Relaxed structures from a DFT study of Cl on O's site in amorphous InGaZnO4 of low density (4.75 g/cm³)

They can include metastable forms and reference structures, such as a clean host or a free molecule. Learned potentials proposed many of the starting structures, and made any amorphous part.

A periodic cell (ClGa24In24O95Zn24, charge +1), relaxed in r2SCAN:
168
Lattice="13.9184 0 0 0 13.9184 0 0 0 13.9184" pbc="T T T"
O 4.171 0.509 0.03
O 6.353 2.167 0.101
O 1.496 6.206 0.273
In 0.126 4.43 0.403
Ga 10.348 10.744 0.387
O 12.232 11.503 0.413
O 9.777 12.548 0.485
O 0.624 0.243 0.648
O 5.848 11.792 0.589
O 13.228 8.657 0.679
In 0.359 10.459 0.774
In 6.05 0.106 0.98
O 11.489 0.728 0.955
O 8.991 2.733 1.068
O 6.665 5.192 1.15
O 10.276 6.985 1.253
In 7.054 10.354 1.348
O 12.909 2.938 1.434
Zn 7.219 3.359 1.537
Ga 13.229 1.133 1.564
O 4.639 7.819 1.672
In 0.551 7.331 1.815
In 10.858 2.841 1.869
O 13.328 5.633 1.899
O 2.443 12.343 1.92
Zn 9.799 13.864 1.917
O 7.456 8.417 1.957
O 1.895 9.072 2.118
O 10.381 10.091 2.151
O 7.804 0.272 2.288
Zn 11.568 5.933 2.291
Zn 12.033 11.479 2.383
In 6.325 6.717 2.51
In 9.427 8.194 2.657
O 13.864 11.079 2.726
Ga 3.583 8.777 2.807
O 7.847 11.438 2.997
Ga 3.877 12.171 3.031
O 5.311 13.283 2.952
O 10.694 4.418 3.223
O 10.723 12.556 3.206
O 13.442 0.541 3.272
O 4.566 10.41 3.283
O 10.36 1.376 3.428
O 7.018 3.037 3.423
In 0.856 12.871 3.492
Ga 7.035 12.985 3.546
Ga 9.549 11.096 3.717
O 13.87 7.915 3.775
Zn 0.78 9.612 3.75
O 10.849 7.062 3.906
In 8.414 1.682 4.016
O 5.328 5.686 4.025
O 8.088 5.962 3.954
Ga 9.807 5.562 4.287
O 9.129 9.325 4.34
O 3.598 8.124 4.53
O 2.745 12.651 4.492
In 11.782 13.868 4.526
Zn 12.232 8.13 4.657
In 6.819 4.458 4.885
O 7.536 0.048 4.994
Ga 5.278 9.954 4.987
O 13.376 12.56 5.077
O 6.35 8.436 5.199
O 1.341 10.227 5.487
O 9.904 11.535 5.476
O 6.815 10.926 5.588
In 5.078 6.813 5.737
Ga 7.914 9.332 5.695
O 12.115 9.538 5.882
Ga 2.642 11.549 5.921
O 7.736 2.637 6.052
O 10.783 0.433 6.246
O 4.025 10.369 6.23
Zn 13.428 11.002 6.161
In 2.589 8.661 6.318
Cl 10.169 5.23 6.553
Ga 10.597 10.22 6.588
O 6.424 5.447 6.697
In 6.879 0.733 6.861
Zn 9.706 12.869 6.863
O 5.345 13.078 6.981
O 9.077 9.249 7.108
Ga 6.681 11.811 7.215
O 3.861 7.329 7.268
In 8.762 3.474 7.639
O 2.301 12.127 7.609
O 7.996 13.047 7.644
Zn 11.236 0.998 7.961
O 13.642 11.127 8.04
O 10.605 11.405 8.087
Zn 3.839 13.111 8.065
O 1.972 9.062 8.256
O 6.934 10.526 8.503
O 9.932 2.173 8.603
Zn 6.324 5.496 8.615
Ga 1.395 10.762 8.623
O 6.16 1.353 8.673
Zn 8.899 10.365 8.754
Zn 3.626 8.26 9.024
Zn 12.327 12.114 9.009
O 12.352 0.176 9.2
O 7.656 3.933 9.291
O 5.012 4.212 9.353
Ga 6.177 2.867 9.699
O 3.678 13.895 9.77
O 4.292 9.87 9.962
Zn 5.705 0.054 10.084
O 7.178 6.56 10.055
Ga 5.97 10.532 10.065
O 0.648 2.078 10.24
O 4.454 6.977 10.208
Zn 2.443 1.33 10.373
Zn 9.917 2.751 10.434
O 1.749 11.066 10.4
Ga 12.851 1.374 10.489
O 9.957 4.824 10.534
O 9.527 9.923 10.482
O 6.152 12.236 10.746
O 11.86 2.876 10.817
O 12.553 11.23 10.757
In 3.95 5.026 10.898
O 1.982 5.622 10.938
Zn 2.756 12.612 10.933
Ga 8.368 5.552 11.02
Ga 5.945 7.558 11.057
O 3.147 2.92 11.227
O 5.923 1.79 11.258
O 6.688 9.245 11.256
Ga 10.891 10.849 11.261
In 1.117 3.774 11.357
In 11.716 4.837 11.64
Zn 3.212 10.019 11.607
Zn 0.251 10.623 11.571
O 10.255 12.482 11.826
O 13.886 8.655 11.869
O 8.977 1.986 11.952
O 2.029 0.195 12.066
In 8.62 8.986 12.08
O 12.967 0.52 12.151
O 7.578 4.48 12.33
O 13.639 5.062 12.291
In 1.297 7.07 12.283
O 11.563 6.916 12.433
O 8.748 6.956 12.383
O 3.756 11.769 12.409
Ga 7.324 1.542 12.5
O 2.894 8.425 12.6
Zn 5.63 12.164 12.618
O 4.665 4.413 12.814
O 5.741 7.004 12.827
O 10.912 9.64 12.818
Zn 8.616 12.544 12.847
Ga 0.644 1.063 12.921
In 4.386 2.315 12.87
Ga 12.403 8.435 12.936
O 7.112 13.67 12.976
Zn 9.113 3.478 13.221
O 1.165 11.396 13.153
O 1.07 2.832 13.266
Ga 6.223 5.273 13.31
In 11.612 13.288 13.268
O 10.636 4.613 13.49
Ga 10.129 6.405 13.486
O 8.481 10.374 13.652
Zn 4.169 7.724 13.759
In 2.581 12.925 13.832

A periodic cell (ClGa24In24O95Zn24, charge +1), relaxed in HSE06:
168
Lattice="13.9184 0 0 0 13.9184 0 0 0 13.9184" pbc="T T T"
O 4.18 0.517 0.006
O 6.362 2.164 0.082
O 1.466 6.211 0.265
In 0.094 4.438 0.398
Ga 10.363 10.745 0.391
O 12.233 11.519 0.436
O 9.782 12.541 0.502
O 5.9 11.78 0.571
O 0.612 0.269 0.664
O 13.25 8.674 0.667
In 0.345 10.478 0.773
In 6.048 0.101 0.949
O 11.491 0.722 0.99
O 9.004 2.787 1.1
O 6.635 5.198 1.147
O 10.276 6.971 1.274
In 7.096 10.354 1.345
O 12.881 2.95 1.455
Zn 7.205 3.368 1.539
Ga 13.226 1.155 1.588
O 4.648 7.837 1.677
In 0.543 7.335 1.804
In 10.848 2.834 1.934
O 13.322 5.645 1.886
O 2.439 12.37 1.912
Zn 9.802 13.85 1.942
O 7.464 8.416 1.966
O 1.897 9.055 2.122
O 10.378 10.094 2.158
O 7.788 0.274 2.265
Zn 11.57 5.923 2.331
Zn 12.03 11.468 2.405
In 6.318 6.722 2.496
In 9.437 8.196 2.657
O 13.876 11.087 2.721
Ga 3.579 8.769 2.817
O 5.296 13.273 2.909
O 7.843 11.446 2.997
Ga 3.862 12.171 3.027
O 10.725 12.548 3.239
O 13.445 0.551 3.292
O 10.717 4.411 3.28
O 4.539 10.412 3.305
O 6.983 3.032 3.426
O 10.321 1.37 3.456
In 0.851 12.878 3.493
Ga 7.013 12.992 3.513
Zn 0.778 9.601 3.736
Ga 9.535 11.091 3.729
O 13.857 7.907 3.76
O 10.831 7.064 3.93
In 8.369 1.677 4.002
O 5.331 5.704 4.01
O 8.091 5.921 3.968
Ga 9.808 5.559 4.318
O 9.097 9.319 4.328
O 3.576 8.105 4.53
O 2.728 12.642 4.485
In 11.795 13.863 4.534
Zn 12.244 8.098 4.688
In 6.796 4.46 4.871
O 7.472 0.061 4.963
Ga 5.274 9.953 4.996
O 13.376 12.544 5.06
O 6.332 8.434 5.222
O 1.338 10.206 5.479
O 9.879 11.504 5.489
O 6.808 10.909 5.602
In 5.061 6.808 5.727
Ga 7.905 9.32 5.7
O 12.106 9.525 5.893
Ga 2.628 11.53 5.908
O 7.735 2.617 6.038
O 4.006 10.354 6.22
Zn 13.428 10.988 6.16
O 10.84 0.394 6.266
In 2.584 8.652 6.314
Cl 10.171 5.234 6.583
Ga 10.588 10.2 6.595
O 6.387 5.431 6.673
In 6.848 0.729 6.837
Zn 9.725 12.854 6.872
O 5.34 13.066 6.987
O 9.075 9.22 7.106
O 3.837 7.309 7.246
Ga 6.692 11.821 7.211
In 8.78 3.441 7.602
O 2.296 12.119 7.587
O 7.995 13.074 7.603
Zn 11.292 1.035 7.955
O 13.654 11.136 8.035
Zn 3.808 13.141 8.039
O 10.604 11.387 8.086
O 1.972 9.059 8.243
O 6.955 10.55 8.507
O 6.114 1.335 8.639
O 9.973 2.197 8.584
Zn 6.347 5.459 8.603
Ga 1.401 10.757 8.613
Zn 8.915 10.334 8.761
Zn 3.627 8.234 9.011
Zn 12.341 12.119 9.011
O 12.376 0.189 9.212
O 7.641 3.885 9.218
O 5.005 4.198 9.348
Ga 6.165 2.846 9.656
O 3.646 13.896 9.759
O 4.313 9.834 9.961
Zn 5.674 0.049 10.073
O 7.186 6.539 10.056
Ga 5.975 10.523 10.053
O 4.459 6.956 10.209
O 0.638 2.1 10.262
Zn 2.429 1.341 10.383
Zn 9.911 2.774 10.419
O 1.763 11.061 10.388
Ga 12.845 1.387 10.509
O 9.958 4.852 10.521
O 9.539 9.941 10.505
O 12.56 11.215 10.746
O 6.121 12.226 10.736
O 11.849 2.886 10.814
In 3.949 5.011 10.882
Zn 2.741 12.618 10.943
O 1.99 5.613 10.967
Ga 5.95 7.547 11.04
Ga 8.399 5.6 11.054
O 5.928 1.79 11.234
O 6.704 9.231 11.232
O 3.141 2.918 11.253
Ga 10.909 10.857 11.281
In 1.116 3.779 11.381
In 11.711 4.844 11.624
Zn 3.225 10.021 11.594
Zn 0.264 10.62 11.56
O 8.969 2.01 11.947
O 13.915 8.646 11.867
O 10.293 12.491 11.858
O 2.005 0.195 12.079
In 8.617 9.004 12.075
O 12.953 0.545 12.178
O 7.609 4.518 12.345
O 13.621 5.038 12.287
In 1.331 7.082 12.289
O 11.586 6.928 12.437
O 8.787 6.995 12.388
O 3.743 11.775 12.419
Ga 7.322 1.547 12.477
O 2.918 8.428 12.599
Zn 5.623 12.152 12.611
O 4.69 4.411 12.784
O 5.761 7.012 12.816
O 10.95 9.657 12.826
Ga 0.635 1.078 12.939
In 4.408 2.324 12.861
Ga 12.429 8.442 12.924
Zn 8.644 12.581 12.857
O 7.119 13.677 12.954
Zn 9.13 3.481 13.236
O 1.151 11.408 13.162
O 1.048 2.845 13.284
Ga 6.23 5.281 13.3
In 11.628 13.299 13.304
O 10.64 4.638 13.458
Ga 10.161 6.425 13.494
O 8.51 10.35 13.661
Zn 4.205 7.743 13.756
In 2.575 12.934 13.83

A periodic cell (ClGa24In24O95Zn24, charge -1), relaxed in r2SCAN:
168
Lattice="13.9184 0 0 0 13.9184 0 0 0 13.9184" pbc="T T T"
O 6.369 2.182 0.023
O 1.398 6.224 0.221
In 0.024 4.447 0.368
O 12.212 11.489 0.445
O 13.278 8.739 0.539
Ga 10.341 10.704 0.453
O 9.762 12.516 0.532
O 0.604 0.278 0.613
O 5.908 11.77 0.552
In 0.385 10.523 0.796
In 6.049 0.112 0.935
O 11.473 0.705 0.981
O 9.004 2.729 0.978
O 6.586 5.188 1.125
O 12.864 2.934 1.444
In 7.069 10.3 1.37
Zn 7.245 3.374 1.466
O 10.359 6.897 1.495
Ga 13.205 1.131 1.568
In 0.423 7.361 1.732
O 4.556 7.831 1.66
In 10.809 2.848 1.922
O 13.251 5.627 1.883
O 2.423 12.361 1.901
O 7.455 8.362 1.981
Zn 9.79 13.82 1.962
O 1.829 9.072 2.128
O 10.352 10.018 2.196
O 7.758 0.265 2.263
Zn 11.988 11.325 2.441
In 6.234 6.729 2.458
Zn 11.61 5.85 2.697
O 13.853 11.12 2.734
Ga 3.491 8.736 2.852
O 5.272 13.238 2.906
In 9.307 7.829 2.97
O 7.818 11.405 3.004
Ga 3.839 12.123 3.032
O 10.71 12.489 3.238
O 13.441 0.546 3.281
O 4.504 10.362 3.321
O 10.292 1.317 3.417
O 7.057 3.115 3.358
O 10.646 4.293 3.416
O 13.49 8.077 3.486
In 0.833 12.861 3.544
Ga 7.001 12.961 3.514
Ga 9.52 10.997 3.707
Zn 0.644 9.577 3.755
O 8.226 6.044 3.906
In 8.349 1.683 4.031
O 5.334 5.705 4.015
O 10.865 6.815 4.343
O 9.055 9.257 4.383
O 3.454 8.035 4.546
O 2.711 12.542 4.508
In 11.761 13.833 4.504
Ga 9.791 5.3 4.731
In 6.886 4.544 4.832
O 7.488 0.007 4.967
Zn 12.387 7.833 5.027
Ga 5.202 9.932 5.048
O 13.353 12.552 5.112
O 6.283 8.423 5.227
O 1.242 10.138 5.489
O 9.793 11.464 5.484
O 6.757 10.908 5.617
In 4.986 6.815 5.744
Ga 7.845 9.322 5.741
O 12.065 9.522 5.9
Ga 2.588 11.386 5.924
O 7.709 2.59 5.979
O 10.804 0.373 6.243
Zn 13.364 10.967 6.181
Cl 0.239 6.808 6.319
In 2.237 8.366 6.327
O 3.953 10.251 6.289
O 6.439 5.524 6.648
Ga 10.543 10.172 6.587
In 6.905 0.787 6.843
Zn 9.709 12.841 6.849
O 5.339 13.105 6.984
In 9.047 3.846 7.121
O 9.022 9.211 7.148
Ga 6.678 11.857 7.208
O 3.748 7.268 7.27
O 2.252 12.118 7.565
O 8.002 13.086 7.633
Zn 11.234 1.145 7.892
Zn 3.792 13.095 8
O 13.604 11.17 8.061
O 10.569 11.387 8.084
O 10.177 2.607 8.277
O 1.957 9.096 8.274
O 6.928 10.577 8.512
O 6.091 1.361 8.622
Zn 6.575 5.479 8.571
Ga 1.364 10.776 8.615
Zn 8.882 10.38 8.762
Zn 3.637 8.313 8.949
O 7.841 3.856 8.959
Zn 12.278 12.17 9
O 12.229 0.234 9.196
O 5.214 4.282 9.38
Ga 6.361 2.888 9.574
O 3.602 13.909 9.711
Zn 5.627 0.102 10.037
O 4.293 9.888 9.961
Zn 9.757 3.026 10.121
O 7.23 6.617 10.101
Ga 5.958 10.573 10.065
O 4.433 7.033 10.196
Zn 2.361 1.337 10.335
O 0.554 2.093 10.27
O 1.732 11.096 10.394
Ga 12.711 1.437 10.499
O 9.945 5.035 10.514
O 9.514 9.939 10.491
O 6.083 12.288 10.728
O 11.706 2.932 10.778
In 3.974 5.042 10.801
O 12.519 11.296 10.769
O 2 5.631 10.918
Zn 2.743 12.638 10.923
Ga 5.921 7.6 11.037
O 3.131 2.929 11.146
O 5.956 1.827 11.176
Ga 8.431 5.75 11.183
In 1.116 3.799 11.34
O 6.688 9.281 11.257
Ga 10.858 10.9 11.272
In 11.67 4.872 11.636
Zn 3.178 10.041 11.575
Zn 0.225 10.651 11.552
O 8.912 2.124 11.722
O 13.847 8.662 11.723
O 10.207 12.513 11.857
O 1.984 0.225 12.042
In 8.62 9.015 12.105
O 12.881 0.562 12.153
O 13.61 5.08 12.229
In 1.259 7.093 12.229
O 7.588 4.561 12.328
Ga 7.349 1.55 12.416
O 3.727 11.791 12.409
O 11.578 6.928 12.549
O 8.805 7.029 12.582
O 2.839 8.463 12.591
Zn 5.61 12.169 12.606
O 4.648 4.432 12.743
In 4.429 2.33 12.767
O 5.716 7.046 12.817
O 10.888 9.672 12.808
Ga 0.582 1.094 12.88
Ga 12.402 8.499 12.855
Zn 8.58 12.486 12.923
O 7.132 13.694 12.945
Zn 9.151 3.461 13.124
O 1.124 11.448 13.131
O 1.008 2.861 13.242
Ga 6.186 5.297 13.278
In 11.591 13.264 13.305
O 10.629 4.624 13.493
Ga 10.216 6.428 13.693
Zn 4.126 7.762 13.736
O 8.47 10.39 13.665
In 2.547 12.975 13.817
O 4.181 0.527 13.879

A periodic cell (ClGa24In24O95Zn24, charge -1), relaxed in HSE06:
168
Lattice="13.9184 0 0 0 13.9184 0 0 0 13.9184" pbc="T T T"
O 6.379 2.18 0.015
O 1.372 6.244 0.211
In 13.911 4.469 0.354
Ga 10.358 10.729 0.45
O 12.223 11.537 0.436
O 5.956 11.745 0.537
O 9.769 12.535 0.533
O 0.609 0.319 0.626
O 13.272 8.777 0.555
In 0.369 10.555 0.792
In 6.052 0.099 0.912
O 11.483 0.719 1.005
O 9.021 2.811 1.044
O 6.531 5.186 1.113
In 7.109 10.28 1.373
O 12.854 2.958 1.463
Zn 7.22 3.378 1.486
O 10.275 6.858 1.546
Ga 13.212 1.162 1.582
O 4.459 7.851 1.624
In 0.406 7.378 1.721
O 13.192 5.676 1.813
O 2.428 12.395 1.891
In 10.816 2.855 1.996
O 7.386 8.323 2.014
Zn 9.797 13.822 1.984
O 1.801 9.1 2.114
O 7.747 0.266 2.243
O 10.397 10.079 2.189
In 6.077 6.74 2.367
Zn 11.987 11.379 2.432
Zn 11.603 5.86 2.738
O 13.856 11.151 2.725
Ga 3.446 8.764 2.855
O 5.274 13.221 2.871
O 7.825 11.401 2.995
Ga 3.831 12.131 3.025
In 9.19 7.668 3.061
O 13.453 0.566 3.293
O 4.477 10.366 3.329
O 10.71 12.517 3.273
O 10.261 1.328 3.444
O 7.011 3.106 3.377
O 10.739 4.267 3.507
O 13.548 8.023 3.526
In 0.836 12.879 3.547
Ga 7 12.959 3.485
Zn 0.614 9.59 3.734
Ga 9.532 10.966 3.682
In 8.313 1.683 4.024
O 5.355 5.737 3.994
O 8.311 5.935 4.039
O 9.018 9.22 4.332
O 10.883 6.786 4.411
O 3.428 8.023 4.528
O 2.702 12.539 4.498
In 11.781 13.848 4.508
In 6.878 4.548 4.832
Ga 9.886 5.237 4.847
O 7.442 0.019 4.938
Ga 5.209 9.939 5.045
Zn 12.416 7.805 5.056
O 13.363 12.557 5.1
O 6.278 8.433 5.25
O 1.246 10.122 5.475
O 9.775 11.393 5.468
O 6.76 10.905 5.618
In 4.983 6.826 5.726
Ga 7.855 9.33 5.73
O 12.084 9.509 5.908
Ga 2.585 11.37 5.906
O 7.728 2.574 5.979
Zn 13.373 10.969 6.176
O 10.851 0.328 6.257
In 2.22 8.345 6.315
O 3.955 10.253 6.269
Cl 0.254 6.763 6.373
O 6.389 5.506 6.629
Ga 10.556 10.137 6.587
In 6.906 0.782 6.829
Zn 9.724 12.799 6.813
O 5.349 13.105 7.003
In 9.071 3.803 7.145
O 9.031 9.18 7.132
O 3.737 7.262 7.238
Ga 6.69 11.862 7.202
O 2.257 12.113 7.539
O 8.016 13.093 7.585
Zn 11.261 1.139 7.888
Zn 3.772 13.122 7.976
O 13.623 11.183 8.051
O 10.577 11.363 8.063
O 10.172 2.567 8.311
O 1.966 9.098 8.251
O 6.955 10.594 8.511
O 6.099 1.347 8.608
Zn 6.564 5.459 8.558
Ga 1.376 10.776 8.598
Zn 8.906 10.348 8.756
O 7.825 3.847 8.932
Zn 3.645 8.294 8.928
Zn 12.296 12.172 8.997
O 12.256 0.244 9.207
O 5.197 4.258 9.369
Ga 6.355 2.876 9.547
O 3.588 13.912 9.702
Zn 5.618 0.094 10.028
O 4.323 9.855 9.956
O 7.235 6.598 10.101
Ga 5.975 10.561 10.054
Zn 9.791 3.019 10.152
O 4.45 7.007 10.18
Zn 2.36 1.351 10.337
O 0.556 2.115 10.266
O 1.74 11.096 10.378
Ga 12.721 1.452 10.507
O 9.955 5.048 10.507
O 9.523 9.957 10.508
O 6.069 12.272 10.723
O 11.73 2.953 10.794
In 3.968 5.029 10.782
O 12.521 11.284 10.752
O 2.003 5.621 10.925
Zn 2.729 12.649 10.929
Ga 5.93 7.588 11.022
O 5.966 1.828 11.163
O 3.123 2.929 11.171
Ga 8.449 5.763 11.19
O 6.709 9.264 11.241
In 1.106 3.807 11.341
Ga 10.869 10.915 11.285
Zn 3.18 10.047 11.544
Zn 0.231 10.652 11.541
In 11.666 4.901 11.635
O 13.842 8.658 11.737
O 8.922 2.132 11.759
O 10.23 12.528 11.873
O 1.969 0.234 12.05
In 8.629 9.026 12.102
O 12.879 0.586 12.166
O 13.603 5.096 12.21
In 1.245 7.086 12.214
O 7.614 4.586 12.345
Ga 7.349 1.551 12.407
O 3.715 11.796 12.41
O 2.819 8.456 12.535
O 11.582 6.947 12.6
O 8.828 7.053 12.575
Zn 5.602 12.146 12.603
O 4.664 4.424 12.71
In 4.449 2.332 12.757
O 5.706 7.045 12.807
O 10.91 9.701 12.814
Ga 0.578 1.112 12.891
Ga 12.405 8.516 12.873
Zn 8.595 12.51 12.927
O 7.131 13.697 12.931
O 1.12 11.461 13.133
O 0.969 2.887 13.237
Zn 9.162 3.466 13.163
Ga 6.187 5.296 13.254
In 11.591 13.3 13.321
O 10.63 4.651 13.468
Ga 10.214 6.439 13.724
Zn 4.094 7.762 13.685
O 8.494 10.37 13.678
In 2.546 12.987 13.811
O 4.194 0.534 13.862
